Relaxed structures: Im-3m Li(100) on Pm-3m SrMg(100)

13 cells of Li(100) on 9 of SrMg(100), with [032] along [010]; the film is strained by +0.1% and +0.1% in the plane and +0.0% along its normal. The learned potential PET-MAD placed the film on the substrate, for up to three pairs of terminations. DFT then relaxed up to 6 Å on each side of the interface, with the rest of the substrate held and the rest of the film rigid, and the same atoms of each slab alone.

The interface (Li91Mg27Sr27), relaxed in r2SCAN+rVV10:
145
Lattice="12.5372 0 0 0 12.5372 0 0 0 35.84" pbc="T T F"
Sr 4.177 0.006 6.838
Sr 8.356 0.006 6.838
Sr 12.535 0.006 6.838
Sr 4.177 4.185 6.838
Sr 8.356 4.185 6.838
Sr 12.535 4.185 6.838
Sr 4.177 8.364 6.838
Sr 8.356 8.364 6.838
Sr 12.535 8.364 6.838
Mg 2.089 2.093 8.906
Mg 6.268 2.093 8.906
Mg 10.447 2.093 8.906
Mg 2.089 6.272 8.906
Mg 6.268 6.272 8.906
Mg 10.447 6.272 8.906
Mg 2.089 10.451 8.906
Mg 6.268 10.451 8.906
Mg 10.447 10.451 8.906
Sr 4.176 0 10.967
Sr 8.355 0 10.967
Sr 12.534 0 10.967
Sr 4.176 4.179 10.967
Sr 8.355 4.179 10.967
Sr 12.534 4.179 10.967
Sr 4.176 8.358 10.967
Sr 8.355 8.358 10.967
Sr 12.534 8.358 10.967
Mg 10.449 2.118 12.959
Mg 2.228 2.059 13.081
Mg 6.129 2.146 13.054
Mg 10.514 6.396 13.083
Mg 6.152 10.34 13.134
Mg 10.427 10.309 13.067
Mg 2.212 6.392 13.225
Mg 6.097 6.365 13.192
Mg 2.178 10.336 13.17
Sr 8.327 0.068 14.817
Sr 0.064 4.099 14.906
Sr 8.395 4.244 14.866
Sr 12.443 12.508 14.887
Sr 4.194 0.005 15.296
Sr 8.339 8.38 15.272
Sr 12.501 8.392 15.424
Sr 4.212 4.133 15.463
Sr 4.179 8.4 15.702
Mg 10.371 2.139 16.859
Mg 10.162 10.802 17.14
Mg 1.725 1.824 17.216
Mg 6.846 2.177 17.238
Mg 10.611 5.818 17.194
Mg 1.664 5.888 17.424
Mg 6.737 5.979 17.401
Mg 6.732 11.018 17.43
Mg 1.654 11.003 17.465
Li 12.121 0.257 18.531
Li 12.39 3.897 18.52
Li 8.712 0.262 18.625
Li 8.573 4.095 18.553
Li 4.835 0.873 18.71
Li 9.151 7.717 18.708
Li 4.304 6.381 18.895
Li 2.072 8.346 18.882
Li 6.278 8.621 18.916
Li 4.064 10.54 18.907
Li 3.115 3.549 18.964
Li 11.83 9.504 18.963
Li 10.366 2.296 19.695
Li 5.773 3.788 19.739
Li 12.014 6.85 19.771
Li 2.453 0.621 19.99
Li 8.886 10.118 19.999
Li 2.028 5.611 20.545
Li 7.158 6.39 20.466
Li 6.26 11.509 20.467
Li 7.749 1.781 20.633
Li 1.302 10.591 20.588
Li 10.019 4.908 20.667
Li 0.427 2.58 20.772
Li 10.883 12.223 20.815
Li 4.125 8.464 20.963
Li 5.245 1.388 21.91
Li 9.54 7.374 21.943
Li 2.887 3.167 22.033
Li 4.664 5.829 22.002
Li 6.747 9.004 22.033
Li 11.345 9.72 22.025
Li 1.488 8.02 22.059
Li 3.722 11.107 22.081
Li 7.554 4.142 22.215
Li 12.332 5.087 22.258
Li 8.463 11.93 22.28
Li 0.753 0.277 22.355
Li 10.362 2.254 22.36
Li 3.17 0.789 23.912
Li 7.992 1.754 23.912
Li 0.277 2.718 23.912
Li 5.099 3.683 23.912
Li 9.921 4.647 23.912
Li 2.206 5.611 23.912
Li 7.028 6.576 23.912
Li 11.85 7.54 23.912
Li 4.135 8.505 23.912
Li 8.957 9.469 23.912
Li 1.242 10.433 23.912
Li 6.064 11.398 23.912
Li 10.886 12.362 23.912
Li 0.757 0.309 25.596
Li 5.58 1.274 25.596
Li 10.402 2.238 25.596
Li 2.686 3.202 25.596
Li 7.508 4.167 25.596
Li 12.33 5.131 25.596
Li 4.615 6.096 25.596
Li 9.437 7.06 25.596
Li 1.722 8.024 25.596
Li 6.544 8.989 25.596
Li 11.366 9.953 25.596
Li 3.651 10.918 25.596
Li 8.473 11.882 25.596
Li 3.169 0.795 27.27
Li 7.99 1.76 27.27
Li 0.275 2.724 27.27
Li 5.097 3.689 27.27
Li 9.919 4.653 27.27
Li 2.204 5.617 27.27
Li 7.026 6.582 27.27
Li 11.848 7.546 27.27
Li 4.133 8.511 27.27
Li 8.955 9.475 27.27
Li 1.24 10.439 27.27
Li 6.062 11.404 27.27
Li 10.884 12.368 27.27
Li 0.755 0.315 29.12
Li 5.577 1.279 29.12
Li 10.399 2.243 29.12
Li 2.684 3.208 29.12
Li 7.506 4.172 29.12
Li 12.328 5.136 29.12
Li 4.613 6.101 29.12
Li 9.435 7.065 29.12
Li 1.719 8.03 29.12
Li 6.541 8.994 29.12
Li 11.363 9.959 29.12
Li 3.648 10.923 29.12
Li 8.47 11.887 29.12

The strained slab of Im-3m Li(100) alone (Li91), relaxed in r2SCAN+rVV10:
91
Lattice="12.5372 0 0 0 12.5372 0 0 0 24" pbc="T T F"
Li 0.754 0.315 6.791
Li 5.576 1.279 6.791
Li 10.398 2.244 6.791
Li 2.683 3.208 6.791
Li 7.505 4.172 6.791
Li 12.327 5.137 6.791
Li 4.612 6.101 6.791
Li 9.434 7.066 6.791
Li 1.718 8.03 6.791
Li 6.54 8.994 6.791
Li 11.362 9.959 6.791
Li 3.647 10.923 6.791
Li 8.469 11.888 6.791
Li 3.167 0.795 8.641
Li 7.989 1.76 8.641
Li 0.274 2.724 8.641
Li 5.096 3.689 8.641
Li 9.918 4.653 8.641
Li 2.203 5.617 8.641
Li 7.025 6.582 8.641
Li 11.847 7.546 8.641
Li 4.132 8.511 8.641
Li 8.954 9.475 8.641
Li 1.238 10.439 8.641
Li 6.061 11.404 8.641
Li 10.883 12.368 8.641
Li 0.757 0.31 10.316
Li 5.579 1.274 10.316
Li 10.401 2.239 10.316
Li 2.686 3.203 10.316
Li 7.508 4.167 10.316
Li 12.33 5.132 10.316
Li 4.615 6.096 10.316
Li 9.437 7.061 10.316
Li 1.722 8.025 10.316
Li 6.544 8.989 10.316
Li 11.366 9.954 10.316
Li 3.651 10.918 10.316
Li 8.473 11.883 10.316
Li 3.169 0.79 12.001
Li 7.991 1.754 12.001
Li 0.276 2.719 12.001
Li 5.098 3.683 12.001
Li 9.92 4.647 12.001
Li 2.205 5.612 12.001
Li 7.027 6.576 12.001
Li 11.849 7.541 12.001
Li 4.134 8.505 12.001
Li 8.956 9.469 12.001
Li 1.241 10.434 12.001
Li 6.063 11.398 12.001
Li 10.885 12.363 12.001
Li 0.757 0.309 13.685
Li 5.579 1.274 13.685
Li 10.401 2.238 13.685
Li 2.685 3.203 13.685
Li 7.507 4.167 13.685
Li 12.329 5.131 13.685
Li 4.614 6.096 13.685
Li 9.436 7.06 13.685
Li 1.721 8.025 13.685
Li 6.543 8.989 13.685
Li 11.365 9.954 13.685
Li 3.65 10.918 13.685
Li 8.472 11.882 13.685
Li 3.168 0.796 15.359
Li 7.99 1.76 15.359
Li 0.274 2.725 15.359
Li 5.096 3.689 15.359
Li 9.918 4.653 15.359
Li 2.203 5.618 15.359
Li 7.025 6.582 15.359
Li 11.847 7.547 15.359
Li 4.132 8.511 15.359
Li 8.954 9.475 15.359
Li 1.239 10.44 15.359
Li 6.061 11.404 15.359
Li 10.883 12.369 15.359
Li 0.754 0.315 17.209
Li 5.576 1.279 17.209
Li 10.398 2.244 17.209
Li 2.683 3.208 17.209
Li 7.505 4.173 17.209
Li 12.327 5.137 17.209
Li 4.612 6.101 17.209
Li 9.434 7.066 17.209
Li 1.718 8.03 17.209
Li 6.54 8.995 17.209
Li 11.363 9.959 17.209
Li 3.647 10.923 17.209
Li 8.469 11.888 17.209

The interface (Li91Mg27Sr27), relaxed in r2SCAN+rVV10:
145
Lattice="12.5372 0 0 0 12.5372 0 0 0 38.4" pbc="T T F"
Mg 2.089 2.089 7.625
Mg 6.268 2.089 7.625
Mg 10.447 2.089 7.625
Mg 2.089 6.268 7.625
Mg 6.268 6.268 7.625
Mg 10.447 6.268 7.625
Mg 2.089 10.447 7.625
Mg 6.268 10.447 7.625
Mg 10.447 10.447 7.625
Sr 0 0 9.669
Sr 4.179 0 9.669
Sr 8.358 0 9.669
Sr 0 4.179 9.669
Sr 4.179 4.179 9.669
Sr 8.358 4.179 9.669
Sr 0 8.358 9.669
Sr 4.179 8.358 9.669
Sr 8.358 8.358 9.669
Mg 2.093 2.092 11.759
Mg 6.272 2.092 11.759
Mg 10.451 2.092 11.759
Mg 2.093 6.271 11.759
Mg 6.272 6.271 11.759
Mg 10.451 6.271 11.759
Mg 2.093 10.451 11.759
Mg 6.272 10.451 11.759
Mg 10.451 10.451 11.759
Sr 8.363 0.003 13.785
Sr 12.531 0.012 13.817
Sr 0.012 4.181 13.8
Sr 4.185 4.189 13.801
Sr 8.354 4.171 13.817
Sr 0.003 8.353 13.8
Sr 4.176 8.363 13.801
Sr 8.372 8.372 13.817
Sr 4.194 12.531 13.816
Mg 2.094 6.271 15.828
Mg 2.128 2.022 15.923
Mg 6.251 2.103 15.87
Mg 10.464 2.114 15.871
Mg 10.383 6.237 15.928
Mg 6.342 6.305 15.926
Mg 6.264 10.428 15.869
Mg 10.477 10.443 15.871
Mg 2.06 10.52 15.926
Sr 8.366 0.003 17.83
Sr 0.058 4.19 17.896
Sr 4.173 4.235 17.897
Sr 0.013 8.309 17.896
Sr 4.13 8.351 17.897
Sr 12.518 0.033 18.107
Sr 8.333 4.153 18.103
Sr 8.392 8.391 18.101
Sr 4.215 12.508 18.099
Li 2.616 2.009 20.313
Li 10.389 5.79 20.282
Li 2.097 6.27 20.334
Li 6.356 6.762 20.297
Li 1.617 10.523 20.296
Li 9.497 10.517 20.545
Li 10.386 1.118 20.556
Li 7.253 2.018 20.554
Li 6.351 11.428 20.553
Li 12.53 3.279 21.007
Li 5.088 4.136 21.01
Li 11.67 8.402 21.017
Li 4.246 9.252 21.012
Li 0.728 0.755 22.109
Li 7.609 4.895 22.114
Li 9.144 7.644 22.115
Li 3.489 11.777 22.114
Li 9.977 3.246 22.227
Li 6.789 9.315 22.243
Li 5.157 1.6 22.266
Li 11.596 10.942 22.252
Li 2.531 4 22.402
Li 12.362 5.842 22.392
Li 4.377 6.69 22.395
Li 1.691 8.544 22.395
Li 8.374 12.532 22.387
Li 10.8 0.674 23.922
Li 7.725 2.429 23.925
Li 9.042 10.112 23.93
Li 5.953 11.871 23.931
Li 2.925 1.502 24.045
Li 0.103 3.31 24.013
Li 5.069 4.269 24.018
Li 6.874 7.097 24.046
Li 11.69 8.27 24.018
Li 4.113 9.228 24.015
Li 1.284 11.036 24.046
Li 9.873 5.444 24.053
Li 2.102 6.272 24.188
Li 8.376 0.002 25.776
Li 0.661 0.967 25.776
Li 5.483 1.931 25.776
Li 10.305 2.895 25.776
Li 2.59 3.86 25.776
Li 7.412 4.824 25.776
Li 12.234 5.788 25.776
Li 4.519 6.753 25.776
Li 9.341 7.717 25.776
Li 1.625 8.682 25.776
Li 6.448 9.646 25.776
Li 11.27 10.611 25.776
Li 3.554 11.575 25.776
Li 10.785 0.486 27.46
Li 3.07 1.45 27.46
Li 7.892 2.415 27.46
Li 0.177 3.379 27.46
Li 4.999 4.344 27.46
Li 9.821 5.308 27.46
Li 2.106 6.272 27.46
Li 6.928 7.237 27.46
Li 11.75 8.201 27.46
Li 4.035 9.166 27.46
Li 8.857 10.13 27.46
Li 1.141 11.095 27.46
Li 5.963 12.059 27.46
Li 8.374 0.008 29.134
Li 0.659 0.972 29.134
Li 5.481 1.937 29.134
Li 10.303 2.901 29.134
Li 2.588 3.866 29.134
Li 7.41 4.83 29.134
Li 12.232 5.795 29.134
Li 4.517 6.759 29.134
Li 9.339 7.723 29.134
Li 1.624 8.688 29.134
Li 6.446 9.652 29.134
Li 11.268 10.617 29.134
Li 3.552 11.581 29.134
Li 10.783 0.492 30.983
Li 3.068 1.456 30.983
Li 7.89 2.42 30.983
Li 0.174 3.385 30.983
Li 4.997 4.349 30.983
Li 9.819 5.314 30.983
Li 2.103 6.278 30.983
Li 6.925 7.242 30.983
Li 11.747 8.207 30.983
Li 4.032 9.171 30.983
Li 8.854 10.136 30.983
Li 1.139 11.1 30.983
Li 5.961 12.064 30.983
